Relaxed structures from a DFT study of the reaction MoO2Br2* → MoO2Br* + Br* on Mo(110) precovered with 10.7 H per nm²

They can include metastable forms and reference structures, such as a clean host or a free molecule. Learned potentials proposed many of the starting structures, and made any amorphous part.

A slab (H12Mo64), relaxed in rev-vdW-DF2 with the first 32 atoms held:
76
Lattice="10.9074 0 0 -3.6358 10.2836 0 0 0 25" pbc="T T F"
Mo 0 0 6
Mo 2.727 0 6
Mo 5.454 0 6
Mo 8.181 0 6
Mo -0.909 2.571 6
Mo 1.818 2.571 6
Mo 4.545 2.571 6
Mo 7.272 2.571 6
Mo -1.818 5.142 6
Mo 0.909 5.142 6
Mo 3.636 5.142 6
Mo 6.363 5.142 6
Mo -2.727 7.713 6
Mo 0 7.713 6
Mo 2.727 7.713 6
Mo 5.454 7.713 6
Mo 0.909 1.285 8.226
Mo 3.636 1.285 8.226
Mo 6.363 1.285 8.226
Mo 9.089 1.285 8.226
Mo 0 3.856 8.226
Mo 2.727 3.856 8.226
Mo 5.454 3.856 8.226
Mo 8.181 3.856 8.226
Mo -0.909 6.427 8.226
Mo 1.818 6.427 8.226
Mo 4.545 6.427 8.226
Mo 7.272 6.427 8.226
Mo -1.818 8.998 8.226
Mo 0.909 8.998 8.226
Mo 3.636 8.998 8.226
Mo 6.363 8.998 8.226
Mo -0.892 2.56 10.454
Mo 1.822 2.566 10.456
Mo 4.55 2.563 10.468
Mo 7.283 2.561 10.461
Mo -1.804 5.134 10.461
Mo 0.912 5.14 10.462
Mo 3.64 5.14 10.459
Mo 6.371 5.136 10.456
Mo -2.718 7.71 10.468
Mo 0.007 7.711 10.463
Mo 2.731 7.71 10.457
Mo 5.458 7.709 10.459
Mo -3.629 10.282 10.456
Mo -0.904 10.28 10.456
Mo 1.821 10.277 10.463
Mo 4.548 10.281 10.462
Mo 0.929 1.272 12.613
Mo 3.621 1.289 12.626
Mo 9.154 1.251 12.625
Mo 0.055 3.808 12.625
Mo 2.759 3.848 12.627
Mo 8.243 3.814 12.637
Mo -1.826 9.011 12.626
Mo 6.381 8.972 12.627
Mo 6.419 1.254 12.661
Mo 5.512 3.837 12.661
Mo -0.86 6.386 12.661
Mo 1.868 6.411 12.66
Mo 4.59 6.396 12.661
Mo 7.31 6.38 12.661
Mo 0.913 8.996 12.656
Mo 3.669 8.957 12.66
H 7.719 0.339 13.73
H 4.92 0.385 13.719
H 4.048 2.937 13.713
H 6.797 2.919 13.746
H 0.435 5.464 13.73
H 3.138 5.505 13.749
H 8.603 5.474 13.747
H -0.541 8.088 13.719
H 2.195 8.089 13.749
H 4.947 8.061 13.749
H 7.67 8.059 13.713
H 5.853 5.503 13.772
